Relaxed surfaces of Gd2Sn2O7 (Fd-3m)

Miller indices refer to the conventional cell with roughly a = 10.5 Å. A slab's termination, or an adsorbate's site, needn't be the most stable one. Unless it was free, the lattice is the bulk crystal's, which may come from another functional.

A (331) slab (20 Gd, 70 O and 20 Sn atoms), relaxed in r2SCAN with the first 44 atoms held:
110
Lattice="7.4089 0 0 3.7045 16.1474 0 0 0 27.3041" pbc="T T F"
O 1.852 6.822 11.39
Sn 3.704 5.949 11.596
Sn 7.409 5.949 11.596
Gd 5.557 14.023 11.596
Sn 9.261 14.023 11.596
O 5.557 5.076 11.802
O 3.412 12.815 12.181
O 7.701 12.815 12.181
O 1.852 2.527 12.403
O 5.557 2.125 12.498
Gd 3.704 0.85 12.798
Gd 7.409 0.85 12.798
O 3.997 7.582 12.814
O 7.117 7.582 12.814
Sn 5.557 8.924 12.798
Gd 9.261 8.924 12.798
O 3.997 10.265 12.782
O 7.117 10.265 12.782
O 5.557 15.722 13.098
O 9.261 15.32 13.193
O 3.412 5.032 13.415
O 7.701 5.032 13.415
O 5.557 12.771 13.794
Sn 1.852 3.824 14
Gd 5.557 3.824 14
Sn 3.704 11.898 14
Sn 7.409 11.898 14
O 9.261 11.025 14.206
O 3.412 2.617 14.585
O 7.701 2.617 14.585
O 5.557 8.476 14.807
O 1.852 8.074 14.901
O 3.997 0.067 15.186
O 7.117 0.067 15.186
Gd 3.704 6.799 15.202
Gd 7.409 6.799 15.202
O 3.412 13.531 15.218
O 7.701 13.531 15.218
Gd 5.557 14.873 15.202
Sn 9.261 14.873 15.202
O 5.557 5.524 15.502
O 1.852 5.122 15.597
O 3.997 10.981 15.819
O 7.117 10.981 15.819
O 1.852 6.326 7.765
O 7.78 14.659 7.865
O 10.743 14.659 7.866
O 3.557 12.078 7.958
O 7.557 12.078 7.959
Sn 9.261 13.174 8.048
Gd 5.557 13.271 7.998
O 5.556 4.093 8.322
Gd 3.541 4.991 8.288
Gd 7.573 4.991 8.288
O 1.852 3.492 8.384
O 3.873 9.198 8.687
O 7.24 9.198 8.686
O 5.557 0.913 8.98
Gd 9.26 8.114 9.126
O 5.557 15.451 9.111
Sn 7.502 16.097 9.203
Sn 11.02 16.097 9.203
Sn 5.556 8.25 9.261
O 4.131 6.753 9.693
O 6.983 6.754 9.693
O 5.557 12.446 9.996
O 9.261 12.742 10.005
Gd 3.692 11.042 10.242
Gd 7.421 11.042 10.242
O 3.424 1.617 10.295
O 7.69 1.617 10.295
Gd 5.557 2.97 10.321
Sn 1.852 2.907 10.374
O 3.394 4.268 10.449
O 7.72 4.268 10.449
O 9.261 9.815 10.672
O 5.557 9.484 10.81
O 7.671 15.211 10.986
O 10.851 15.21 10.985
O 5.557 2.606 16.196
Sn 3.71 1.684 16.485
Sn 7.404 1.684 16.485
Sn 5.557 9.871 16.54
Gd 9.262 9.908 16.458
O 1.852 0.835 16.657
O 3.964 8.616 17.091
O 7.151 8.615 17.091
O 9.261 14.331 17.135
O 5.557 14.124 17.255
O 3.655 5.943 17.386
O 7.457 5.942 17.385
Gd 5.556 4.518 17.488
O 3.388 3.397 17.598
O 7.725 3.397 17.598
Sn 1.852 4.711 17.603
Gd 3.712 12.741 17.64
Gd 7.401 12.741 17.64
O 9.262 11.563 17.816
O 5.557 11.3 18.014
O 4.075 0.667 18.199
O 7.038 0.667 18.199
Sn 3.557 7.437 18.685
Sn 7.559 7.435 18.685
Sn 9.261 15.478 18.742
Gd 5.556 15.682 18.709
O 9.262 8.582 18.796
O 1.85 6.034 19.246
O 5.557 7.047 19.258
O 3.562 14.451 19.3
O 7.552 14.451 19.301

A (110) slab (12 Gd, 42 O and 12 Sn atoms), relaxed in r2SCAN:
66
Lattice="7.4089 0 0 0 10.4778 0 0 0 26.4934" pbc="T T F"
Sn 5.458 7.822 7.595
O 1.307 0.481 7.914
Gd 1.798 8.468 7.895
O 3.937 9.124 8.04
O 7.04 9.001 8.09
O 2.458 1.227 8.424
O 1.848 6.717 9.256
Sn 7.393 0.001 9.52
O 5.56 0.849 9.519
O 5.51 6.943 9.462
Sn 3.701 0.044 9.57
O 1.854 3.865 9.628
O 5.565 4.07 9.656
Gd 0.04 5.177 9.783
Gd 3.681 5.178 9.777
O 1.848 9.462 9.828
O 0.324 1.366 10.977
O 3.463 1.348 11.142
O 4.027 9.203 11.122
O 7.077 9.228 11.141
Sn 1.875 2.645 11.316
Gd 5.583 2.567 11.284
Sn 5.558 7.883 11.349
Gd 1.872 7.859 11.402
O 0.276 3.905 11.732
O 3.45 3.915 11.728
O 3.966 6.563 11.663
O 7.15 6.564 11.653
Gd 0.017 0.01 13.246
Gd 3.72 0.045 13.246
O 5.606 1.309 13.247
O 1.806 1.749 13.247
O 5.564 4.443 13.246
Sn 3.723 5.243 13.247
Sn 7.403 5.241 13.247
O 1.855 6.087 13.247
O 5.552 8.655 13.247
O 1.873 9.147 13.247
O 0.276 3.905 14.762
O 3.45 3.915 14.765
O 3.966 6.563 14.83
O 7.149 6.564 14.84
Gd 1.872 7.859 15.09
Sn 5.558 7.883 15.144
Sn 1.875 2.645 15.177
Gd 5.583 2.566 15.209
O 3.464 1.348 15.351
O 4.027 9.204 15.371
O 7.078 9.229 15.352
O 0.324 1.366 15.517
Gd 0.04 5.177 16.71
Gd 3.681 5.178 16.716
O 1.848 9.461 16.665
O 5.566 4.07 16.837
Sn 3.702 0.044 16.923
O 1.854 3.865 16.865
Sn 7.393 0.001 16.974
O 5.559 0.85 16.975
O 5.511 6.942 17.031
O 1.848 6.717 17.237
O 2.459 1.224 18.071
O 7.04 9 18.403
O 3.938 9.124 18.453
O 1.308 0.478 18.581
Gd 1.799 8.468 18.598
Sn 5.458 7.821 18.897

A (331) slab (20 Gd, 70 O and 20 Sn atoms, net moment 0.3 μB), relaxed in r2SCAN with the first 43 atoms held:
110
Lattice="7.4089 0 0 3.7045 16.1474 0 0 0 27.8103" pbc="T T F"
Sn 3.704 5.949 11.691
Sn 7.409 5.949 11.691
Gd 5.557 14.023 11.691
Sn 9.261 14.023 11.691
O 5.557 5.076 11.897
O 3.412 12.815 12.276
O 7.701 12.815 12.276
O 1.852 2.527 12.498
O 5.557 2.125 12.592
Gd 3.704 0.85 12.893
Gd 7.409 0.85 12.893
O 3.997 7.582 12.909
O 7.117 7.582 12.909
Sn 5.557 8.924 12.893
Gd 9.261 8.924 12.893
O 3.997 10.265 12.877
O 7.117 10.265 12.877
O 5.557 15.722 13.193
O 9.261 15.32 13.288
O 3.412 5.032 13.51
O 7.701 5.032 13.51
O 5.557 12.771 13.889
Sn 1.852 3.824 14.095
Gd 5.557 3.824 14.095
Sn 3.704 11.898 14.095
Sn 7.409 11.898 14.095
O 9.261 11.025 14.3
O 3.412 2.617 14.679
O 7.701 2.617 14.679
O 5.557 8.476 14.901
O 1.852 8.074 14.996
O 3.997 0.067 15.28
O 7.117 0.067 15.28
Gd 3.704 6.799 15.297
Gd 7.409 6.799 15.297
O 3.412 13.531 15.313
O 7.701 13.531 15.313
Gd 5.557 14.873 15.297
Sn 9.261 14.873 15.297
O 5.557 5.524 15.597
O 1.852 5.122 15.692
O 3.997 10.981 15.914
O 7.117 10.981 15.914
O 5.548 6.75 7.725
O 1.852 6.487 7.909
Gd 3.717 5.325 8.275
Gd 7.392 5.334 8.277
O 1.857 3.648 8.422
O 5.556 3.984 8.491
O 5.557 0.109 8.57
O 3.836 9.4 8.846
O 7.272 9.4 8.842
O 5.557 15.626 8.85
Sn 5.551 8.246 9.146
Sn 3.718 0.02 9.338
Sn 7.396 0.021 9.337
Gd 9.267 8.218 9.264
O 4.046 6.893 9.93
O 7.065 6.896 9.93
O 9.26 12.721 10.105
Sn 1.853 3.046 10.322
O 5.557 12.365 10.316
O 3.499 1.69 10.365
O 7.615 1.691 10.364
Gd 5.557 3.209 10.461
O 3.43 4.309 10.545
O 7.685 4.31 10.543
Gd 3.716 11.076 10.472
Gd 7.396 11.078 10.479
O 5.561 9.373 10.906
O 9.259 9.823 10.917
O 7.615 15.254 11.089
O 10.907 15.255 11.088
O 1.852 6.798 11.541
O 5.557 2.642 16.311
Gd 9.261 9.937 16.316
Sn 3.728 1.699 16.532
Sn 7.385 1.699 16.532
Sn 5.557 9.813 16.454
O 1.852 0.859 16.764
O 3.97 8.565 17.089
O 7.143 8.565 17.089
O 9.261 14.251 17.3
O 5.557 14.05 17.452
Sn 1.852 4.631 17.599
O 3.425 3.41 17.683
O 7.689 3.41 17.683
Gd 5.557 4.601 17.673
O 3.371 5.97 17.862
O 7.743 5.97 17.863
Gd 3.7 12.787 17.992
Gd 7.414 12.786 17.992
O 5.557 11.074 18.075
O 9.261 11.324 18.104
O 4.08 0.726 18.267
O 7.033 0.726 18.267
Sn 9.261 15.566 18.814
Gd 5.556 15.752 18.788
Sn 3.797 7.674 18.868
Sn 7.316 7.674 18.868
O 5.557 6.655 19.081
O 9.261 8.218 19.167
O 3.553 14.589 19.436
O 7.561 14.589 19.436
Sn 5.557 10.593 20.025
Gd 9.261 10.442 20.083
O 3.847 11.685 20.142
O 7.267 11.685 20.142
O 4.098 9.111 20.199
O 7.015 9.111 20.199

A (111) slab (16 Gd, 56 O and 16 Sn atoms), relaxed in r2SCAN with the first 38 atoms held:
88
Lattice="7.4089 0 0 0 12.8326 0 0 0 27.4787" pbc="T T F"
Sn 0 0 11.709
Sn 3.704 0 11.709
Sn 1.852 3.208 11.709
Gd 5.557 3.208 11.709
Sn 0 6.416 11.709
Sn 3.704 6.416 11.709
Gd 1.852 9.624 11.709
Sn 5.557 9.624 11.709
O 0.292 1.97 12.227
O 3.412 1.97 12.227
O 5.557 5.684 12.227
O 3.997 8.386 12.227
O 7.117 8.386 12.227
O 1.852 12.101 12.227
O 1.852 3.545 13.739
O 0.292 6.248 13.739
O 3.412 6.248 13.739
O 5.557 9.962 13.739
O 3.997 12.664 13.739
O 7.117 12.664 13.739
O 5.557 3.208 13.978
O 1.852 9.624 13.978
Gd 0 2.139 14.734
Gd 3.704 2.139 14.734
Sn 1.852 5.347 14.734
Gd 5.557 5.347 14.734
Gd 0 8.555 14.734
Gd 3.704 8.555 14.734
Gd 1.852 11.763 14.734
Sn 5.557 11.763 14.734
O 1.852 1.069 15.49
O 5.557 7.486 15.49
O 5.557 0.732 15.729
O 0.292 4.446 15.729
O 3.412 4.446 15.729
O 1.852 7.148 15.729
O 3.997 10.863 15.729
O 7.117 10.863 15.729
O 3.474 2.01 7.748
O 3.609 8.592 7.787
O 1.821 11.959 7.761
O 1.853 5.319 7.994
O 5.482 11.811 8.034
Sn 5.419 7.596 8.356
Sn 1.97 0.946 8.594
Gd 3.655 10.625 8.674
Gd 5.329 0.992 8.821
Gd 3.495 4.107 8.775
Gd 2.045 7.418 8.829
Gd 7.368 10.935 8.818
Gd 0.055 4.527 8.949
O 5.613 3.28 9.292
O 0.228 0.371 9.549
O 1.666 9.589 9.468
O 1.669 2.822 9.555
O 4.07 6.493 9.586
O 5.657 9.267 9.578
O 3.396 0.198 9.737
O 7.141 6.581 9.664
O 5.551 0.748 11.144
O 3.373 4.413 11.084
O 4.003 10.854 11.11
O 7.074 10.937 11.117
O 0.304 4.439 11.194
O 1.884 7.11 11.159
O 3.935 2.271 17.139
O 7.177 2.271 17.14
O 5.557 5.171 17.063
O 0.151 8.635 17.061
O 3.554 8.635 17.059
O 1.852 11.552 17.053
Gd 1.851 1.06 17.741
Gd 5.556 7.492 17.725
Sn 5.556 1.023 17.812
Sn 3.75 4.278 17.762
Sn 7.363 4.279 17.762
Sn 1.852 7.597 17.774
Sn 0.092 10.615 17.763
Sn 3.612 10.615 17.763
O 1.852 3.551 18.248
O 0.298 6.271 18.274
O 3.406 6.271 18.274
O 5.556 9.932 18.266
O 3.953 12.6 18.252
O 7.16 12.6 18.253
O 1.853 9.589 18.757
O 5.555 3.628 18.986
O 5.554 2.262 19.475

A (211) slab (20 Gd, 70 O and 20 Sn atoms, net moment 2 μB), relaxed in r2SCAN with the first 40 atoms held:
110
Lattice="7.4089 0 0 0 18.1481 0 0 0 26.0739" pbc="T T F"
O 3.997 4.019 11.067
O 7.117 4.019 11.067
O 3.997 17.63 11.067
O 7.117 17.63 11.067
O 1.852 5.532 11.63
O 1.852 10.069 11.63
Gd 1.852 3.025 11.968
Sn 5.557 3.025 11.968
O 5.557 9.83 11.968
Sn 1.852 12.099 11.968
Gd 5.557 12.099 11.968
O 5.557 14.367 11.968
O 1.852 0.518 12.305
O 1.852 14.129 12.305
O 3.997 2.03 12.868
O 7.117 2.03 12.868
O 3.997 6.567 12.868
O 7.117 6.567 12.868
Sn 0 0 13.037
Sn 3.704 0 13.037
Gd 0 9.074 13.037
Gd 3.704 9.074 13.037
O 0.292 11.581 13.206
O 3.412 11.581 13.206
O 0.292 16.118 13.206
O 3.412 16.118 13.206
O 5.557 4.019 13.769
O 5.557 17.63 13.769
O 1.852 3.781 14.106
Gd 1.852 6.049 14.106
Sn 5.557 6.049 14.106
O 1.852 8.318 14.106
Sn 1.852 15.123 14.106
Gd 5.557 15.123 14.106
O 5.557 8.079 14.444
O 5.557 12.616 14.444
O 0.292 0.518 15.007
O 3.412 0.518 15.007
O 0.292 14.129 15.007
O 3.412 14.129 15.007
O 5.55 3.69 7.69
Sn 5.608 14.942 7.733
O 4.163 13.636 7.761
Gd 5.555 5.769 7.978
O 1.817 12.128 8.003
O 1.844 7.83 8.124
O 7.113 14.001 8.573
O 3.863 0.637 8.661
O 7.224 0.609 8.652
Sn 3.618 12.034 8.801
Gd 7.266 2.947 8.946
Gd 3.832 2.95 8.948
O 0.075 5.357 8.878
O 3.622 5.369 8.879
Sn 0.083 12.042 8.898
O 0.171 10.03 9.046
O 3.526 10.034 9.023
O 5.554 11.588 9.426
O 5.429 16.042 9.411
Sn 5.542 0.004 9.684
Gd 1.843 0.029 9.819
O 1.843 2.382 9.805
Sn 1.852 9.042 9.769
Gd 5.554 9.126 9.89
O 1.861 15.966 9.963
O 5.553 2.035 10.2
O 5.557 6.699 10.154
O 3.401 12.723 10.681
Sn 0.028 6.049 10.836
Sn 3.676 6.051 10.837
O 0.318 8.074 10.773
O 3.391 8.079 10.766
O 0.267 12.634 10.794
Gd 0.046 15.183 10.867
Gd 3.625 15.252 11.004
Sn 0.004 12.099 15.208
Sn 3.704 12.1 15.214
Gd 0.084 2.942 15.285
Gd 3.62 2.941 15.285
O 3.952 5.555 15.301
O 7.161 5.556 15.302
O 4.009 10.083 15.371
O 7.106 10.083 15.378
O 1.854 11.498 15.797
O 1.856 16.143 15.861
Gd 1.852 9.131 16.216
Gd 5.565 18.094 16.16
Sn 5.557 9.065 16.308
O 5.562 15.796 16.273
Sn 1.85 0.093 16.403
O 1.852 2.104 16.462
O 5.557 2.224 16.467
O 1.852 6.538 16.847
O 3.92 8.052 17.032
O 7.193 8.052 17.034
Gd 0.15 15.249 17.114
Gd 3.561 15.25 17.115
Sn 3.767 6.064 17.215
Sn 7.346 6.065 17.216
O 4.08 12.875 17.175
O 7.038 12.876 17.176
O 0.154 17.521 17.411
O 3.546 17.519 17.413
O 0.045 4.096 17.576
O 3.66 4.096 17.576
O 5.552 10.209 17.97
O 5.556 5.816 18.188
Gd 5.557 3.44 18.28
Sn 5.559 12.105 18.263
O 1.875 14.955 18.624

A (111) slab (32 Gd, 112 O and 32 Sn atoms), relaxed in r2SCAN with the first 76 atoms held:
176
Lattice="14.8179 0 0 -7.4089 12.8326 0 0 0 27.4787" pbc="T T F"
O -1.852 3.545 11.75
O 5.557 3.545 11.75
O -3.412 6.248 11.75
O -0.292 6.248 11.75
O 3.997 6.248 11.75
O 7.117 6.248 11.75
O -5.557 9.962 11.75
O 1.852 9.962 11.75
O -7.117 12.664 11.75
O -3.997 12.664 11.75
O 0.292 12.664 11.75
O 3.412 12.664 11.75
O 1.852 3.208 11.989
O 9.261 3.208 11.989
O -1.852 9.624 11.989
O 5.557 9.624 11.989
Gd 0 2.139 12.745
Gd 3.704 2.139 12.745
Gd 7.409 2.139 12.745
Gd 11.113 2.139 12.745
Sn -1.852 5.347 12.745
Gd 1.852 5.347 12.745
Sn 5.557 5.347 12.745
Gd 9.261 5.347 12.745
Gd -3.704 8.555 12.745
Gd 0 8.555 12.745
Gd 3.704 8.555 12.745
Gd 7.409 8.555 12.745
Sn -5.557 11.763 12.745
Gd -1.852 11.763 12.745
Sn 1.852 11.763 12.745
Gd 5.557 11.763 12.745
O 5.557 1.069 13.501
O 12.966 1.069 13.501
O 1.852 7.486 13.501
O 9.261 7.486 13.501
O 1.852 0.732 13.739
O 9.261 0.732 13.739
O -0.292 4.446 13.739
O 3.997 4.446 13.739
O 7.117 4.446 13.739
O 11.406 4.446 13.739
O -1.852 7.148 13.739
O 5.557 7.148 13.739
O -3.997 10.863 13.739
O 0.292 10.863 13.739
O 3.412 10.863 13.739
O 7.701 10.863 13.739
O 0.292 2.307 15.252
O 3.412 2.307 15.252
O 7.701 2.307 15.252
O 10.821 2.307 15.252
O 1.852 5.01 15.252
O 9.261 5.01 15.252
O -3.412 8.724 15.252
O -0.292 8.724 15.252
O 3.997 8.724 15.252
O 7.117 8.724 15.252
O -1.852 11.426 15.252
O 5.557 11.426 15.252
Sn 1.852 1.069 15.769
Gd 5.557 1.069 15.769
Sn 9.261 1.069 15.769
Gd 12.966 1.069 15.769
Sn 0 4.278 15.769
Sn 3.704 4.278 15.769
Sn 7.409 4.278 15.769
Sn 11.113 4.278 15.769
Sn -1.852 7.486 15.769
Gd 1.852 7.486 15.769
Sn 5.557 7.486 15.769
Gd 9.261 7.486 15.769
Sn -3.704 10.694 15.769
Sn 0 10.694 15.769
Sn 3.704 10.694 15.769
Sn 7.409 10.694 15.769
O 5.557 1.02 8.718
O 1.81 7.51 8.718
O 9.304 7.51 8.718
O 1.918 0.718 9.189
O 9.196 0.718 9.189
O 3.991 4.443 9.184
O 7.122 4.443 9.184
O -0.272 4.51 9.189
O 11.385 4.51 9.189
O -1.852 7.148 9.185
O 5.556 7.154 9.184
O 3.367 10.813 9.189
O 7.746 10.813 9.189
O -3.997 10.863 9.185
O 0.292 10.863 9.185
Sn 3.834 0.028 9.719
Sn 7.279 0.028 9.719
Sn 5.557 3.12 9.729
Gd 1.921 3.248 9.741
Gd 9.192 3.248 9.742
Sn -1.852 3.364 9.745
Sn 0.089 6.515 9.719
Sn 3.628 6.461 9.729
Sn 7.485 6.461 9.729
Sn 11.024 6.515 9.719
Sn 1.811 9.498 9.719
Gd 5.556 9.545 9.741
Sn 9.302 9.498 9.719
Sn -7.274 12.755 9.746
Sn 3.57 12.755 9.745
Gd -1.853 9.625 9.774
O -0.331 1.948 9.972
O 11.444 1.948 9.972
O 5.557 12.145 9.972
O 3.852 2.061 10.358
O 7.261 2.061 10.358
O 1.858 5.514 10.358
O 9.255 5.514 10.358
O -3.829 8.483 10.399
O 0.124 8.483 10.399
O 3.563 8.466 10.358
O 7.55 8.466 10.358
O -1.852 11.907 10.399
O -1.852 3.509 16.233
O 5.557 3.529 16.243
O 3.983 6.256 16.244
O 7.131 6.256 16.243
O -7.148 12.682 16.233
O 3.444 12.682 16.233
O -3.381 6.192 16.329
O -0.323 6.192 16.329
O -5.589 10.016 16.329
O 1.885 10.016 16.329
O -4.06 12.665 16.329
O 0.356 12.665 16.329
O 3.477 4.146 17.749
O 7.635 4.147 17.749
O 5.556 7.748 17.749
O 1.653 1.5 17.848
O 9.46 1.5 17.848
O 0.273 3.89 17.848
O 10.84 3.89 17.848
O -1.852 7.858 17.779
O -3.382 10.508 17.779
O -0.323 10.508 17.779
O 4.177 10.651 17.848
O 6.937 10.651 17.848
O 5.557 1.054 17.956
O 1.839 7.493 17.956
O 9.275 7.493 17.956
O 12.965 1.07 18.33
Gd -1.853 3.419 18.52
Gd -7.226 12.727 18.52
Gd 3.522 12.728 18.52
Gd 5.556 3.216 18.785
Gd 3.711 6.413 18.786
Gd 7.402 6.413 18.785
Gd -3.681 6.524 18.84
Gd -0.024 6.524 18.84
Gd -5.453 9.591 18.839
Gd 1.747 9.591 18.84
Gd -3.623 12.759 18.839
Gd -0.082 12.758 18.84
Sn 2.066 3.333 18.852
Sn 9.046 3.332 18.851
Sn 5.556 9.377 18.852
Sn -1.853 9.625 18.948
O -1.852 5.335 19.438
O 5.557 5.347 19.407
O -5.567 11.769 19.437
O 1.863 11.769 19.438
O 3.534 2.224 19.686
O 7.578 2.223 19.686
O 1.841 5.158 19.686
O 9.272 5.158 19.686
O -3.554 8.642 19.721
O -0.152 8.643 19.722
O 3.862 8.659 19.686
O 7.25 8.66 19.686
O -1.853 11.59 19.721
